Relaxed structures from a DFT study of an ordered monolayer of the alkene C14H12 (Si-H* + R-CH=CH2 → Si-CH2CH2R*, R = biphenyl-4-yl) on Si(111), with one H on each top Si atom

They can include metastable forms, forms that only their symmetry keeps from distorting, and reference structures, such as a clean host or a free molecule. Many lattices were held, and may come from another functional. Learned potentials proposed many of the starting structures, and made any amorphous part.

A slab (28 C, 30 H and 18 Si atoms), relaxed in rev-vdW-DF2 with the first 9 atoms held:
76
Lattice="-5.7655 3.3287 0 -5.7655 -3.3287 0 0 0 42" pbc="T T F"
H -3.844 -2.219 1
H -5.766 1.11 1
H -1.922 1.11 1
Si -3.844 -2.219 2.496
Si -5.766 1.11 2.496
Si -1.922 1.11 2.496
Si -7.687 0 3.28
Si -3.844 0 3.28
Si 0 0 3.28
Si -5.76 -3.324 5.635
Si -7.683 -0.007 5.633
Si -3.853 0.007 5.641
Si -9.606 -1.098 6.444
Si -7.689 2.217 6.392
Si -5.766 -1.114 6.452
Si -7.707 2.205 8.731
Si -9.598 -1.095 8.808
Si -5.773 -1.136 8.821
Si -5.774 1.117 9.521
Si -3.83 -2.207 9.623
Si -1.94 1.063 9.571
H -5.782 1.177 11.03
C -3.69 -2.016 11.536
C -2 0.935 11.482
H -6.053 -1.137 11.831
H -4.104 -1.019 11.78
H -7.552 -0.274 11.778
H -1.529 -0.013 11.799
H -3.064 0.847 11.767
H -8.379 1.395 11.764
H -11.165 0.115 12.136
C -7.101 -1.204 12.163
H -9.652 -0.738 12.186
C -10.107 0.243 12.412
C -7.114 -1.164 13.672
H -5.445 0.205 13.723
H -2.596 -1.485 13.916
C -10.034 0.467 13.909
H -3.012 0.813 13.989
C -6.183 -0.343 14.322
H -5.936 2.474 14.284
C -8.023 -1.877 14.458
C -9.092 1.299 14.522
C -10.932 -0.22 14.735
C -6.16 -0.232 15.704
C -7.999 -1.772 15.847
C -3.281 -1.894 15.909
C -10.879 -0.096 16.117
H -5.402 0.395 16.183
H -2.516 -1.253 16.355
H -2.977 1.017 16.44
C -7.07 -0.95 16.497
C -9.935 0.736 16.739
H -5.849 2.709 16.732
C -7.039 -0.833 17.968
H -6.701 1.298 17.955
H -3.813 -0.326 18.188
C -9.897 0.867 18.21
H -1.602 0.391 18.341
C -6.816 0.409 18.58
H -4.467 2.093 18.592
C -7.223 -1.953 18.793
C -3.918 -1.214 18.817
C -10.086 -0.25 19.041
C -6.784 0.535 19.964
C -7.177 -1.832 20.179
C -3.89 -1.086 20.203
C -10.048 -0.123 20.427
H -6.634 1.52 20.414
H -3.752 -0.099 20.648
C -6.963 -0.588 20.77
H -1.525 0.607 20.803
C -4.067 -2.206 21.015
H -4.406 2.319 21.054
H -6.931 -0.495 21.859
H -4.043 -2.106 22.104

A slab (28 C, 30 H and 18 Si atoms), relaxed in rev-vdW-DF2 with the first 9 atoms held:
76
Lattice="-5.7655 3.3287 0 -5.7655 -3.3287 0 0 0 42" pbc="T T F"
H -3.844 -2.219 1
H -5.766 1.11 1
H -1.922 1.11 1
Si -3.844 -2.219 2.496
Si -5.766 1.11 2.496
Si -1.922 1.11 2.496
Si -7.687 0 3.28
Si -3.844 0 3.28
Si 0 0 3.28
Si -5.756 -3.318 5.632
Si -7.686 -0.011 5.633
Si -3.865 -0.002 5.645
Si -9.608 -1.108 6.437
Si -1.917 -1.106 6.368
Si -5.784 -1.116 6.483
Si -1.891 -1.085 8.693
Si -9.592 -1.101 8.797
Si -5.794 -1.107 8.871
Si -3.793 -2.176 9.505
Si -5.769 1.143 9.571
Si -1.962 1.061 9.64
H -3.656 -2.082 11.005
H -11.371 0.058 11.547
C -2.276 0.697 11.516
C -5.834 1.234 11.484
H -3.371 0.59 11.591
H -1.883 -0.306 11.74
H -9.891 -0.813 11.781
H -6.901 1.163 11.761
H -5.359 0.334 11.916
C -5.19 2.498 12.056
H -7.912 -0.618 12.281
H -6.423 -1.526 12.423
C -7.519 -1.623 12.533
C -5.29 2.669 13.554
H -9.396 0.727 13.685
H -3.695 0.066 13.835
H -7.004 1.376 13.801
C -7.8 -1.876 14.002
C -10.158 0.172 14.245
C -6.252 1.992 14.301
C -3.048 0.631 14.514
H -6.174 -0.573 14.551
C -7.005 -1.181 14.918
C -10.186 0.267 15.633
C -6.276 2.073 15.688
C -3.248 0.513 15.893
H -9.444 0.885 16.148
H -7.045 1.53 16.243
C -7.23 -1.265 16.282
H -4.051 -0.133 16.26
C -5.348 2.853 16.384
C -2.461 1.233 16.809
H -6.577 -0.722 16.965
C -5.379 2.858 17.86
H -5.73 0.733 17.997
H -5.012 -1.685 18.093
H -2.881 -1.017 18.285
C -2.592 1.123 18.278
C -5.195 -2.63 18.607
H -8.036 -0.095 18.635
C -5.631 1.664 18.558
C -2.81 -0.115 18.899
C -8.194 -1.073 19.096
C -5.71 1.639 19.944
C -5.298 -2.646 19.997
C -2.871 -0.216 20.288
C -8.266 -1.174 20.482
H -5.889 0.692 20.459
H -5.203 -1.713 20.555
H -3.005 -1.197 20.748
C -5.553 2.82 20.67
H -8.158 -0.275 21.096
C -2.725 0.917 21.086
H -5.633 2.81 21.76
H -2.774 0.834 22.175

A slab (28 C, 30 H and 18 Si atoms), relaxed in rev-vdW-DF2 with the first 9 atoms held:
76
Lattice="-5.7655 3.3287 0 -5.7655 -3.3287 0 0 0 42" pbc="T T F"
H -3.844 -2.219 1
H -5.766 1.11 1
H -1.922 1.11 1
Si -3.844 -2.219 2.496
Si -5.766 1.11 2.496
Si -1.922 1.11 2.496
Si -7.687 0 3.28
Si -3.844 0 3.28
Si 0 0 3.28
Si -5.758 -3.31 5.645
Si -7.692 -0.012 5.633
Si -3.853 0.003 5.633
Si -7.685 2.214 6.375
Si -3.851 2.212 6.445
Si -5.768 -1.086 6.471
Si -7.66 2.189 8.704
Si -3.843 2.201 8.81
Si -5.743 -1.074 8.852
Si -9.571 1.11 9.544
Si -1.896 1.056 9.509
Si -5.783 1.163 9.675
H -1.871 0.9 11.011
C -9.589 1.065 11.455
H -9.374 -1.071 11.604
C -6.049 1.552 11.564
H -4.891 -2.232 11.74
H -7.866 -0.229 11.738
H -7.139 1.629 11.694
H -5.681 2.581 11.708
H -3.385 -1.334 11.862
C -8.919 -0.172 12.053
H -5.837 -0.409 12.423
H -4.362 0.532 12.475
C -5.456 0.614 12.614
C -8.993 -0.278 13.554
H -7.351 -1.68 13.745
H -4.921 -2.282 13.759
H -7.387 2.278 13.92
C -5.706 0.916 14.084
C -8.108 -1.094 14.279
C -9.953 0.425 14.277
C -6.726 1.728 14.599
H -4.053 -0.343 14.654
C -4.889 0.264 15.014
C -8.158 -1.154 15.666
C -10.007 0.365 15.662
C -6.926 1.851 15.976
H -5.013 -2.381 16.162
H -7.434 -1.79 16.181
H -1.977 -0.836 16.316
C -9.101 -0.405 16.401
C -5.095 0.372 16.382
C -6.121 1.17 16.914
H -4.405 -0.154 17.044
C -9.153 -0.4 17.881
H -5.099 -2.393 18.03
H -7.449 -1.713 18.171
H -2.224 -0.68 18.299
C -6.292 1.3 18.385
C -10.111 0.365 18.576
C -8.231 -1.124 18.655
H -4.658 -0.039 18.915
C -7.291 2.114 18.946
C -5.449 0.615 19.284
C -8.255 -1.073 20.047
C -10.137 0.419 19.964
C -7.432 2.248 20.325
H -5.13 -2.304 20.465
H -7.502 -1.622 20.615
H -2.472 -0.457 20.719
C -9.206 -0.303 20.71
C -5.583 0.757 20.662
C -6.572 1.581 21.196
H -4.898 0.22 21.324
H -9.217 -0.257 21.802
H -6.682 1.691 22.278

A slab (28 C, 32 H and 24 Si atoms), relaxed in rev-vdW-DF2 with the first 12 atoms held:
84
Lattice="-3.8437 6.6574 0 -5.7655 -3.3287 0 0 0 42" pbc="T T F"
H -3.844 -2.219 1
H -5.766 1.11 1
H -1.922 1.11 1
H -3.844 4.438 1
Si -3.844 -2.219 2.496
Si -5.766 1.11 2.496
Si -1.922 1.11 2.496
Si -3.844 4.438 2.496
Si -3.844 0 3.28
Si 0 0 3.28
Si -5.766 3.329 3.28
Si -1.922 3.329 3.28
Si -5.766 -3.326 5.637
Si -3.841 -0.003 5.637
Si -5.769 3.329 5.639
Si -1.923 3.324 5.639
Si -5.76 -1.107 6.439
Si -7.692 2.216 6.428
Si -3.848 2.216 6.427
Si -5.759 5.55 6.438
Si -5.744 -1.087 8.8
Si -7.675 2.205 8.783
Si -3.849 2.234 8.782
Si -5.734 5.553 8.799
Si -1.916 1.134 9.539
Si -7.662 4.431 9.538
Si -5.755 1.128 9.605
Si -3.822 4.435 9.604
H -1.934 1.166 11.049
H -7.641 4.401 11.049
C -5.98 1.105 11.505
C -3.959 4.26 11.505
H -6.879 0.48 11.664
H -4.959 3.815 11.663
H -4.445 -0.38 11.918
H -0.582 -0.309 11.898
H -6.256 2.118 11.854
H -3.237 3.501 11.859
C -4.836 0.548 12.374
H -3.997 1.264 12.407
H -8.562 2.546 12.407
C -3.845 5.533 12.367
H -2.588 -1.474 13.117
H -6.445 -1.496 13.153
C -5.327 0.253 13.769
C -4.367 5.284 13.76
C -6.18 -0.84 13.991
C -5.743 5.101 13.967
H -4.336 1.927 14.72
H -8.2 1.99 14.737
C -5.004 1.069 14.86
C -3.514 5.176 14.865
C -6.253 4.806 15.228
H -3.486 -2.008 15.34
C -6.706 -1.103 15.251
H -1.619 1.377 15.374
C -5.517 0.8 16.13
C -4.022 4.895 16.134
C -5.4 4.694 16.343
C -6.387 -0.285 16.353
H -5.215 1.438 16.965
H -3.331 4.852 16.98
H -4.077 -1.473 17.298
H -1.5 0.644 17.337
C -6.925 -0.572 17.703
C -5.937 4.395 17.692
C -3.425 -1.954 18.031
C -1.58 1.461 18.058
H -6.728 1.465 18.434
H -4.095 3.525 18.448
C -7.013 0.44 18.679
C -5.124 3.809 18.681
C -3.921 -2.209 19.31
C -2.054 1.182 19.34
H -4.955 -1.949 19.546
H -2.364 0.164 19.589
C -7.478 0.159 19.963
C -5.617 3.564 19.962
C -2.115 2.194 20.302
C -6.938 3.885 20.285
H -7.539 0.967 20.697
H -4.963 3.103 20.706
H -2.477 1.973 21.31
H -7.324 3.695 21.289

A slab (28 C, 32 H and 24 Si atoms), relaxed in rev-vdW-DF2 with the first 12 atoms held:
84
Lattice="7.6873 0 0 3.8437 6.6574 0 0 0 42" pbc="T T F"
H 1.922 1.11 1
H 5.766 1.11 1
H 3.844 4.438 1
H 7.687 4.438 1
Si 1.922 1.11 2.496
Si 5.766 1.11 2.496
Si 3.844 4.438 2.496
Si 7.687 4.438 2.496
Si 0 0 3.28
Si 3.844 0 3.28
Si 1.922 3.329 3.28
Si 5.766 3.329 3.28
Si 3.843 0.01 5.632
Si 7.687 0.009 5.631
Si 1.924 3.321 5.641
Si 5.768 3.321 5.641
Si 5.766 5.548 6.397
Si 9.608 5.549 6.397
Si 3.846 2.221 6.459
Si 7.689 2.219 6.458
Si 5.766 5.561 8.739
Si 9.61 5.559 8.74
Si 3.837 2.207 8.832
Si 7.68 2.207 8.831
Si 3.845 4.462 9.518
Si 7.687 4.462 9.518
Si 1.916 1.082 9.606
Si 5.76 1.081 9.606
H 3.842 4.57 11.024
H 7.683 4.57 11.024
C 1.979 0.964 11.517
C 5.823 0.962 11.517
H 2.13 3.136 11.632
H 5.974 3.133 11.634
H 2.992 0.613 11.789
H 6.836 0.612 11.789
H 1.285 0.171 11.852
H 5.13 0.168 11.852
H 4.424 2.488 12.142
H 8.268 2.491 12.142
C 1.67 2.307 12.2
C 5.513 2.304 12.201
H 2.742 4.486 13.398
H 6.58 4.484 13.4
C 2.112 2.433 13.638
C 5.954 2.43 13.64
C 6.466 3.65 14.103
C 2.627 3.652 14.101
H 1.6 0.411 14.229
H 5.445 0.407 14.23
C 2.008 1.375 14.551
C 5.851 1.372 14.553
C 3.016 3.817 15.427
C 6.855 3.815 15.429
H 3.453 4.769 15.744
H 7.289 4.768 15.746
C 2.393 1.539 15.881
C 6.235 1.537 15.882
C 2.9 2.763 16.35
C 6.74 2.762 16.352
H 2.27 0.706 16.579
H 6.113 0.703 16.581
C 3.296 2.944 17.762
C 7.137 2.944 17.764
H 6.492 5.008 17.858
H 10.345 5.01 17.856
H 4.011 0.918 18.028
H 7.857 0.92 18.03
C 3.128 4.186 18.4
C 6.965 4.185 18.402
C 3.847 1.887 18.508
C 7.691 1.889 18.509
C 3.504 4.367 19.73
C 7.342 4.367 19.731
C 4.226 2.068 19.836
C 8.07 2.071 19.838
H 3.35 5.339 20.206
H 7.185 5.339 20.208
H 0.838 1.243 20.389
H 4.679 1.239 20.387
C 4.058 3.309 20.453
C 7.899 3.312 20.455
H 4.366 3.453 21.491
H 8.206 3.456 21.493

A slab (28 C, 32 H and 24 Si atoms), relaxed in rev-vdW-DF2 with the first 12 atoms held:
84
Lattice="-3.8437 6.6574 0 -5.7655 -3.3287 0 0 0 42" pbc="T T F"
H -3.844 -2.219 1
H -5.766 1.11 1
H -1.922 1.11 1
H -3.844 4.438 1
Si -3.844 -2.219 2.496
Si -5.766 1.11 2.496
Si -1.922 1.11 2.496
Si -3.844 4.438 2.496
Si -3.844 0 3.28
Si 0 0 3.28
Si -5.766 3.329 3.28
Si -1.922 3.329 3.28
Si -3.838 0.001 5.635
Si -9.606 3.327 5.637
Si -5.768 3.328 5.64
Si -1.923 3.324 5.64
Si -5.755 -1.108 6.426
Si -7.688 2.214 6.436
Si -3.848 2.217 6.435
Si -5.759 5.55 6.436
Si -5.741 -1.087 8.78
Si -1.901 -1.098 8.797
Si -7.684 2.202 8.795
Si -3.858 2.234 8.793
Si -1.907 1.142 9.531
Si -7.666 4.431 9.539
Si -5.766 1.116 9.613
Si -3.841 4.441 9.605
H -1.868 1.187 11.038
H -7.639 4.408 11.05
C -5.893 1.021 11.525
C -3.918 4.266 11.508
H -4.117 -0.214 11.709
H -6.668 0.261 11.737
H -4.827 3.675 11.726
H -3.066 3.634 11.822
H -6.283 1.976 11.925
H -0.983 -0.506 12.096
C -4.585 0.636 12.241
H -3.869 1.47 12.175
H -8.819 2.835 12.16
C -3.945 5.545 12.367
H -5.984 -1.49 13.264
C -4.77 0.255 13.69
C -3.997 5.186 13.829
H -6.154 4.988 13.884
C -5.506 -0.886 14.045
H -7.619 1.965 14.128
H -3.601 1.904 14.465
C -5.219 4.891 14.45
C -8.587 1.729 14.583
C -4.182 1.008 14.714
C -5.638 -1.272 15.377
H -6.228 -2.161 15.619
C -5.267 4.475 15.779
C -2.866 4.647 15.914
C -4.304 0.621 16.048
H -6.235 4.233 16.225
C -5.027 -0.53 16.407
H -7.697 1.259 16.48
C -4.09 4.345 16.54
H -3.8 1.207 16.821
H -9.083 3.583 17.365
C -5.113 -0.959 17.823
H -2.157 3.032 17.962
C -4.136 3.927 17.96
C -5.219 -2.323 18.158
H -6.126 4.715 18.336
H -5.013 1.049 18.644
C -3.041 3.273 18.557
C -5.268 4.185 18.757
C -5.063 -0.02 18.87
C -5.263 -2.735 19.49
H -9.177 2.857 19.722
C -3.07 2.903 19.901
C -5.298 3.811 20.1
C -5.102 -0.432 20.201
H -2.206 2.391 20.332
C -5.201 -1.79 20.518
C -4.198 3.174 20.68
H -6.188 4.032 20.695
H -5.066 0.318 20.994
H -5.232 -2.112 21.562
H -4.219 2.889 21.735

A slab (28 C, 34 H and 30 Si atoms), relaxed in rev-vdW-DF2 with the first 15 atoms held:
92
Lattice="-7.6874 6.6574 0 -5.7655 -3.3287 0 0 0 42" pbc="T T F"
H -3.844 -2.219 1
H -9.609 1.11 1
H -5.766 1.11 1
H -1.922 1.11 1
H -7.687 4.438 1
Si -3.844 -2.219 2.496
Si -9.609 1.11 2.496
Si -5.766 1.11 2.496
Si -1.922 1.11 2.496
Si -7.687 4.438 2.496
Si -7.687 0 3.28
Si -3.844 0 3.28
Si 0 0 3.28
Si -9.609 3.329 3.28
Si -5.766 3.329 3.28
Si -7.682 0.004 5.628
Si -3.841 -0.008 5.636
Si -0.007 0 5.645
Si -9.61 3.331 5.64
Si -5.771 3.333 5.635
Si -5.767 -1.105 6.434
Si -11.531 2.225 6.435
Si -7.688 2.217 6.431
Si -3.839 2.22 6.392
Si -9.611 5.543 6.46
Si -3.854 2.2 8.729
Si -5.764 -1.115 8.794
Si -11.528 2.217 8.795
Si -7.679 2.193 8.789
Si -9.628 5.523 8.833
Si -9.609 1.081 9.534
Si -1.935 1.112 9.543
Si -5.75 1.104 9.579
Si -11.559 4.419 9.62
Si -7.673 4.416 9.553
H -9.617 1.051 11.044
H -1.966 1.166 11.053
H -7.606 4.402 11.062
C -5.537 1.437 11.445
C -4.017 -2.1 11.523
H -5.585 2.543 11.503
H -4.007 -1.01 11.714
H -4.493 1.189 11.718
H -5.023 -2.446 11.823
H -9.71 3.675 11.79
H -7.544 0.934 12.186
C -10.61 3.882 12.395
H -8.783 5.882 12.382
C -6.493 0.866 12.515
H -6.272 -0.204 12.685
H -10.976 2.905 12.76
C -1.598 -0.859 13.351
H -8.108 2.828 13.538
C -10.226 4.776 13.549
C -6.285 1.69 13.763
C -7.17 2.725 14.092
H -6.273 -2.536 14.185
H -4.397 0.762 14.286
C -1.275 0.035 14.368
C -5.097 1.577 14.501
C -10.834 4.681 14.808
H -11.562 3.886 15.003
C -6.854 3.657 15.081
H -7.552 4.475 15.278
H -6.662 -0.829 15.375
C -4.78 2.503 15.491
C -1.893 -0.046 15.63
C -2.839 -1.071 15.824
C -5.636 3.585 15.778
H -3.85 2.384 16.054
C -6.803 -1.139 16.414
H -8.887 1.106 16.366
C -1.556 0.914 16.708
H -3.365 -1.159 16.777
C -11.01 1.294 16.759
C -9.653 1.608 16.961
H -6.104 0.753 17.163
C -6.496 -0.232 17.428
H -7.269 5.115 17.366
C -6.206 5.334 17.501
C -9.269 2.572 17.892
H -8.207 2.795 18.029
C -1.752 0.583 18.061
H -2.123 -0.409 18.326
C -11.588 2.976 18.427
C -10.234 3.254 18.635
C -6.708 -0.575 18.765
H -12.355 3.515 18.989
C -7.219 -1.837 19.075
H -9.933 4.002 19.374
H -6.482 0.14 19.559
H -1.615 1.209 20.119

A slab (28 C, 34 H and 30 Si atoms), relaxed in rev-vdW-DF2 with the first 15 atoms held:
92
Lattice="-7.6874 6.6574 0 -5.7655 -3.3287 0 0 0 42" pbc="T T F"
H -3.844 -2.219 1
H -9.609 1.11 1
H -5.766 1.11 1
H -1.922 1.11 1
H -7.687 4.438 1
Si -3.844 -2.219 2.496
Si -9.609 1.11 2.496
Si -5.766 1.11 2.496
Si -1.922 1.11 2.496
Si -7.687 4.438 2.496
Si -7.687 0 3.28
Si -3.844 0 3.28
Si 0 0 3.28
Si -9.609 3.329 3.28
Si -5.766 3.329 3.28
Si -7.69 -0.004 5.634
Si -3.85 -0.006 5.643
Si -0.009 -0.004 5.637
Si -9.612 3.33 5.636
Si -5.758 3.33 5.636
Si -5.776 -1.117 6.436
Si -11.534 2.223 6.427
Si -7.682 2.221 6.409
Si -3.839 2.214 6.44
Si -9.614 5.543 6.445
Si -5.76 -1.125 8.796
Si -1.92 -1.099 8.809
Si -11.523 2.247 8.784
Si -7.663 2.226 8.759
Si -3.814 2.209 8.803
Si -9.591 1.125 9.506
Si -5.755 1.103 9.542
Si -7.67 4.439 9.545
Si -3.836 -2.206 9.611
Si -1.905 1.102 9.638
H -5.799 1.096 11.049
H -9.557 1.185 11.01
H -7.662 4.397 11.057
C -4.149 -2.245 11.499
C -2.116 0.893 11.534
H -5.078 -2.841 11.573
H -3.11 0.413 11.604
H -4.431 -1.23 11.84
H -7.99 -0.262 11.876
H -1.402 0.134 11.902
H -10.385 2.875 12.055
H -4.663 3.015 12.174
C -7.872 -1.189 12.463
C -10.806 3.805 12.476
H -9.965 4.504 12.63
H -6.896 -1.115 12.975
H -6.629 5.017 13.028
C -4.512 2.503 13.128
C -3.232 2.044 13.467
H -6.574 2.712 13.684
C -11.509 3.509 13.779
C -12.355 2.392 13.866
C -5.597 2.323 13.98
H -8.079 1.44 14.51
C -3.074 1.416 14.71
H -3.118 -1.398 14.832
C -11.47 4.39 14.865
H -2.084 1.057 15.011
H -8.08 4.654 14.998
C -7.406 5.517 14.974
C -5.45 1.679 15.22
C -4.159 1.239 15.569
C -7.923 1.418 15.592
C -4.602 -2.464 15.977
H -10.032 1.203 15.987
C -13.176 3.104 16.044
C -6.617 1.5 16.115
C -9.031 1.268 16.425
H -3.994 0.734 16.524
H -4.546 -1.761 16.812
C -0.677 -0.38 17.165
H -8.341 4.107 17.152
H -6.731 -1.575 17.442
C -6.464 1.42 17.512
C -8.778 5.005 17.598
C -1.243 0.752 17.782
C -8.859 1.183 17.809
H -5.467 1.507 17.952
C -7.571 1.26 18.347
H -9.727 1.06 18.463
C -9.737 4.869 18.602
C -2.198 0.614 18.789
H -10.046 3.869 18.916
C -2.61 -0.657 19.201
H -2.633 1.51 19.241
H -7.425 1.208 19.429
H -3.366 -0.766 19.983

A slab (28 C, 34 H and 30 Si atoms), relaxed in rev-vdW-DF2 with the first 15 atoms held:
92
Lattice="-7.6874 6.6574 0 -5.7655 -3.3287 0 0 0 42" pbc="T T F"
H -3.844 -2.219 1
H -9.609 1.11 1
H -5.766 1.11 1
H -1.922 1.11 1
H -7.687 4.438 1
Si -3.844 -2.219 2.496
Si -9.609 1.11 2.496
Si -5.766 1.11 2.496
Si -1.922 1.11 2.496
Si -7.687 4.438 2.496
Si -7.687 0 3.28
Si -3.844 0 3.28
Si 0 0 3.28
Si -9.609 3.329 3.28
Si -5.766 3.329 3.28
Si -7.691 -0.006 5.644
Si -3.854 -0.004 5.635
Si -0.001 0.002 5.635
Si -9.605 3.326 5.635
Si -5.768 3.327 5.636
Si -5.769 -1.115 6.447
Si -1.925 -1.107 6.413
Si -11.528 2.221 6.42
Si -7.684 2.216 6.438
Si -3.852 2.212 6.43
Si -5.759 -1.104 8.814
Si -1.914 -1.088 8.762
Si -11.511 2.224 8.774
Si -7.659 2.212 8.8
Si -3.833 2.197 8.787
Si -9.596 1.096 9.536
Si -7.681 4.456 9.513
Si -5.747 1.104 9.624
Si -1.91 1.108 9.597
Si -11.504 4.442 9.554
H -9.631 1.08 11.043
H -7.697 4.528 11.018
H -11.467 4.42 11.067
C -5.949 0.96 11.524
C -2.208 1.074 11.486
H -3.044 0.357 11.611
H -6.943 0.483 11.63
H -6.113 3.141 11.741
H -2.627 2.059 11.768
H -5.225 0.228 11.924
H -8.573 2.831 12.143
H -0.618 -0.255 12.203
C -5.926 2.258 12.376
H -6.083 -1.858 12.507
C -1.102 0.693 12.494
H -4.923 2.393 12.816
C -8.314 2.498 13.152
C -6.977 2.206 13.461
C -1.756 0.552 13.848
H -10.346 2.649 13.833
H -9.32 5.053 13.907
H -7.793 -0.645 14.132
C -9.32 2.385 14.107
C -2.043 -0.709 14.385
C -2.253 1.681 14.513
C -6.683 1.798 14.767
H -5.652 1.55 15.034
H -5.903 4.716 15.034
C -9.027 1.985 15.424
C -2.864 -0.846 15.506
C -3.075 1.55 15.628
C -7.685 1.693 15.733
H -10.757 4.811 15.899
C -3.434 0.282 16.125
C -11.428 1.615 16.076
H -3.488 2.452 16.088
C -10.1 1.903 16.442
H -5.192 -1.764 16.52
H -7.416 1.351 16.736
H -7.705 4.686 16.712
C -6.682 4.91 17.027
C -4.436 0.151 17.208
C -5.284 -0.971 17.268
C -9.826 2.139 17.803
H -3.98 2.057 18.143
H -8.806 2.382 18.114
C -6.276 -1.071 18.242
C -4.624 1.173 18.159
H -6.929 -1.948 18.256
C -6.396 5.155 18.372
C -10.845 2.098 18.755
C -5.621 1.076 19.129
H -7.195 5.139 19.117
C -6.452 -0.047 19.176
H -10.611 2.3 19.804
H -7.236 -0.122 19.934
H -5.747 1.885 19.852
